Relaxed point defects in TaRu3 (Pm-3m)

Each is one defect in a periodic cell, named by the atoms that it adds and removes. Nearby atoms may have rearranged, and its site needn't be the most stable one. Unless it was free, the lattice is the bulk crystal's, which may come from another functional.

Au in place of one Ta atom (AuRu36Ta11), relaxed in r2SCAN:
48
Lattice="3.8717 7.7433 3.8717 3.8717 3.8717 -7.7433 -7.7433 3.8717 3.8717" pbc="T T T"
Ru 1.945 3.872 -5.817
Ru 3.867 5.796 -5.822
Ru 1.936 1.936 -3.872
Ta 0.001 3.872 -3.873
Ru 1.943 5.798 -3.873
Ta 0.047 7.73 -3.881
Ta 3.875 7.743 -3.875
Ru 5.822 9.691 -3.867
Ru 0.001 1.932 -1.922
Ru -1.936 3.872 -1.936
Ru 1.928 3.869 -1.928
Ru -0.003 5.813 -1.942
Ru 3.872 5.808 -1.936
Ru -1.949 7.74 -1.949
Ru 1.941 7.743 -1.941
Ru -0.004 9.666 -1.946
Ru 3.873 9.688 -1.943
Ru 1.928 11.618 -1.928
Au 0 0 0
Ru -1.922 1.932 0.001
Ta -3.873 3.872 0.001
Ta 0.005 3.937 0.005
Ru -1.942 5.813 -0.003
Ru 1.946 5.82 0.004
Ta -3.881 7.73 0.047
Ta 0 7.743 0
Ta 3.881 7.757 -0.047
Ru -1.946 9.666 -0.004
Ru 1.942 9.674 0.003
Ta -0.005 11.55 -0.005
Ru 1.922 13.555 -0.001
Ru -3.872 1.936 1.936
Ru -5.817 3.872 1.945
Ru -1.928 3.869 1.928
Ru 1.936 3.872 1.936
Ru -3.873 5.798 1.943
Ru 0.004 5.82 1.946
Ru -1.941 7.743 1.941
Ru 1.949 7.746 1.949
Ru 0.003 9.674 1.942
Ru -1.928 11.618 1.928
Ru -0.001 13.555 1.922
Ru -5.822 5.796 3.867
Ru -1.936 5.808 3.872
Ta -3.875 7.743 3.875
Ta -0.047 7.757 3.881
Ru -1.943 9.688 3.873
Ru -3.867 9.691 5.822

Au in place of one Ru atom (AuRu35Ta12), relaxed in r2SCAN:
48
Lattice="3.8717 7.7433 3.8717 3.8717 3.8717 -7.7433 -7.7433 3.8717 3.8717" pbc="T T T"
Ru 0 5.81 -5.804
Au 3.877 5.811 -5.806
Ru 1.936 1.937 -3.866
Ta 0.001 3.884 -3.856
Ru -1.933 5.809 -3.872
Ru 1.923 5.809 -3.855
Ta 0.006 7.746 -3.87
Ru 1.944 9.683 -3.868
Ru 5.813 9.682 -3.87
Ta 3.876 7.797 -3.811
Ru 0.002 1.94 -1.932
Ru -1.938 3.876 -1.935
Ru 1.941 3.875 -1.934
Ru -3.868 5.813 -1.934
Ru 0.004 5.83 -1.948
Ru -1.912 7.73 -1.934
Ru 1.936 7.748 -1.928
Ru 0.011 9.682 -1.936
Ru 3.884 9.703 -1.921
Ru 1.942 11.618 -1.934
Ru 5.793 11.601 -1.929
Ta 0.002 3.925 -0.051
Ta -3.865 3.873 0.002
Ru -1.931 5.811 0.002
Ru 1.946 5.812 -0.002
Ta 0.004 7.749 0.002
Ta 3.877 7.746 0.002
Ru -1.913 9.681 0.019
Ru 1.947 9.681 0.005
Ta 0.007 11.615 -0.001
Ta -3.864 7.696 0.055
Ru -5.797 3.872 1.932
Ru -1.949 3.891 1.937
Ru 0.007 5.807 1.938
Ru -1.923 7.744 1.938
Ru 1.935 7.741 1.932
Ru -3.863 9.68 1.936
Ru 0.004 9.682 1.939
Ru -1.925 11.623 1.943
Ru -3.866 5.791 1.953
Ru -5.784 5.812 3.859
Ta -3.862 7.737 3.861
Ta 0.003 7.749 3.876
Ru -1.937 9.683 3.871
Ru 1.924 9.683 3.856
Ru -5.783 7.763 5.804
Ru -3.875 9.662 5.796
Ta -3.865 11.567 7.687
